Relaxed structures: P-4m2 HgCdTe2(100) [zincblende (110)] on I-4 BAsO4(100)

1 cell of HgCdTe2(100) on 1 of BAsO4(100), with [010] along [010]; the film is strained by +3.8% and −3.5% in the plane and −0.8% along its normal. The learned potential PET-MAD placed the film on the substrate, for up to three pairs of terminations. DFT then relaxed up to 6 Å on each side of the interface, with the rest of the substrate held and the rest of the film rigid, and the same atoms of each slab alone.

The interface (9 As, 9 B, 5 Cd, 5 Hg, 36 O and 10 Te atoms), relaxed in r2SCAN+rVV10:
74
Lattice="4.4472 0 0 0 6.8046 0 0 0 56" pbc="T T F"
O 2.957 4.058 6.546
O 0.923 5.933 7.238
As 2.28 4.945 7.685
B 0.138 6.535 8.181
O 3.295 6.198 8.43
O 0.7 0.785 8.89
O 1.547 4.258 9.085
O 3.2 2.603 9.367
As 4.418 1.728 10.118
B 2.213 3.441 10.069
O 1.208 2.638 10.801
O 2.947 4.206 11.093
O 3.715 0.8 11.335
O 0.993 6.006 11.601
B 0 0 12.328
As 2.224 5.103 12.328
O 3.455 6.006 13.061
O 0.734 0.798 13.319
O 1.49 4.2 13.559
O 3.216 2.604 13.818
As 0 1.701 14.551
B 2.224 3.402 14.551
O 1.232 2.604 15.285
O 2.957 4.2 15.543
O 3.714 0.798 15.783
O 0.992 6.006 16.041
B 0 0 16.775
As 2.224 5.103 16.775
O 3.455 6.006 17.508
O 0.734 0.798 17.767
O 1.49 4.2 18.006
O 3.216 2.604 18.265
As 0 1.701 18.998
B 2.224 3.402 18.998
O 1.232 2.604 19.732
O 2.957 4.2 19.99
O 3.714 0.798 20.23
O 0.992 6.006 20.488
As 2.217 5.099 21.215
B 4.441 6.799 21.217
O 3.446 6 21.943
O 0.719 0.791 22.221
O 1.479 4.193 22.429
O 3.209 2.609 22.74
As 0.009 1.721 23.434
B 2.21 3.432 23.464
O 1.218 2.615 24.177
O 2.889 4.263 24.421
O 3.745 0.795 24.679
O 1.223 6.303 25.111
B 4.371 6.595 25.412
As 2.206 5.016 25.808
O 3.616 5.869 26.29
O 1.503 4.142 26.958
Te 4.287 1.562 28.414
Cd 2.057 3.085 29.057
Hg 4.189 0.072 30.765
Te 1.982 5.108 30.933
Cd 1.988 3.363 33.15
Te 4.21 1.642 33.153
Te 1.99 5.015 35.436
Hg 4.215 6.77 35.438
Te 4.21 1.642 37.725
Cd 1.988 3.363 37.722
Te 1.99 5.015 40.008
Hg 4.215 6.77 40.01
Te 4.21 1.642 42.297
Cd 1.988 3.363 42.294
Te 1.99 5.015 44.58
Hg 4.215 6.77 44.583
Te 4.207 1.692 46.844
Cd 1.984 3.446 46.953
Hg 4.212 6.32 48.539
Te 1.988 4.899 49.37

The strained slab of P-4m2 HgCdTe2(100) [zincblende (110)] alone (5 Cd, 5 Hg and 10 Te atoms), relaxed in r2SCAN+rVV10:
20
Lattice="4.4472 0 0 0 6.8046 0 0 0 34.56" pbc="T T F"
Te 4.154 1.556 6.781
Cd 1.931 2.943 7.642
Hg 4.155 0.099 9.16
Te 1.931 5.116 9.344
Te 4.152 1.653 11.572
Cd 1.93 3.374 11.569
Te 1.932 5.026 13.855
Hg 4.158 6.781 13.858
Te 4.152 1.653 16.144
Cd 1.93 3.374 16.141
Te 1.932 5.026 18.427
Hg 4.158 6.781 18.43
Te 4.152 1.653 20.716
Cd 1.93 3.374 20.713
Te 1.932 5.026 23
Hg 4.158 6.781 23.002
Te 4.149 1.702 25.263
Cd 1.927 3.456 25.373
Hg 4.155 6.33 26.958
Te 1.931 4.91 27.789

The interface (9 As, 9 B, 5 Cd, 5 Hg, 36 O and 10 Te atoms), relaxed in r2SCAN+rVV10:
74
Lattice="4.4472 0 0 0 6.8046 0 0 0 56" pbc="T T F"
O 2.957 4.058 6.552
O 0.923 5.933 7.243
As 2.28 4.945 7.691
B 0.138 6.535 8.187
O 3.295 6.198 8.436
O 0.7 0.785 8.896
O 1.547 4.258 9.091
O 3.2 2.603 9.372
As 4.418 1.728 10.123
B 2.213 3.441 10.075
O 1.208 2.638 10.806
O 2.947 4.206 11.099
O 3.715 0.8 11.341
O 0.993 6.006 11.607
B 0 0 12.333
As 2.224 5.103 12.333
O 3.455 6.006 13.067
O 0.734 0.798 13.325
O 1.49 4.2 13.565
O 3.216 2.604 13.823
As 0 1.701 14.557
B 2.224 3.402 14.557
O 1.232 2.604 15.29
O 2.957 4.2 15.549
O 3.714 0.798 15.789
O 0.992 6.006 16.047
B 0 0 16.78
As 2.224 5.103 16.78
O 3.455 6.006 17.514
O 0.734 0.798 17.773
O 1.49 4.2 18.012
O 3.216 2.604 18.27
As 0 1.701 19.004
B 2.224 3.402 19.004
O 1.232 2.604 19.738
O 2.957 4.2 19.996
O 3.714 0.798 20.236
O 0.992 6.006 20.494
As 2.217 5.099 21.222
B 4.441 6.799 21.223
O 3.446 6 21.948
O 0.718 0.791 22.225
O 1.48 4.194 22.437
O 3.214 2.615 22.74
As 0.01 1.724 23.437
B 2.214 3.433 23.471
O 1.222 2.611 24.181
O 2.89 4.259 24.432
O 3.735 0.806 24.682
O 1.182 6.26 25.079
B 4.345 6.584 25.401
As 2.178 5.002 25.815
O 3.571 5.896 26.294
O 1.503 4.128 26.978
Te 0.34 1.361 28.396
Hg 2.558 2.812 29.144
Cd 0.262 6.653 30.741
Te 2.494 4.919 30.901
Te 0.263 1.422 33.124
Hg 2.488 3.177 33.126
Te 2.483 4.854 35.413
Cd 0.261 6.574 35.41
Te 0.263 1.422 37.696
Hg 2.488 3.177 37.698
Te 2.483 4.854 39.985
Cd 0.261 6.574 39.982
Te 0.263 1.422 42.268
Hg 2.488 3.177 42.27
Te 2.483 4.854 44.557
Cd 0.261 6.574 44.554
Te 0.262 1.51 46.779
Hg 2.49 3.304 46.974
Cd 0.248 6.151 48.495
Te 2.473 4.745 49.361

The strained slab of P-4m2 HgCdTe2(100) [zincblende (110)] alone (5 Cd, 5 Hg and 10 Te atoms), relaxed in r2SCAN+rVV10:
20
Lattice="4.4472 0 0 0 6.8046 0 0 0 34.56" pbc="T T F"
Te 0.164 1.417 6.787
Hg 2.387 2.792 7.647
Cd 0.165 6.738 9.165
Te 2.388 4.989 9.316
Te 0.166 1.502 11.552
Hg 2.391 3.257 11.555
Te 2.386 4.933 13.841
Cd 0.164 6.654 13.838
Te 0.166 1.502 16.125
Hg 2.391 3.257 16.127
Te 2.386 4.933 18.413
Cd 0.164 6.654 18.41
Te 0.166 1.502 20.697
Hg 2.391 3.257 20.699
Te 2.386 4.933 22.986
Cd 0.164 6.654 22.983
Te 0.165 1.59 25.208
Hg 2.393 3.384 25.402
Cd 0.151 6.23 26.924
Te 2.376 4.824 27.789
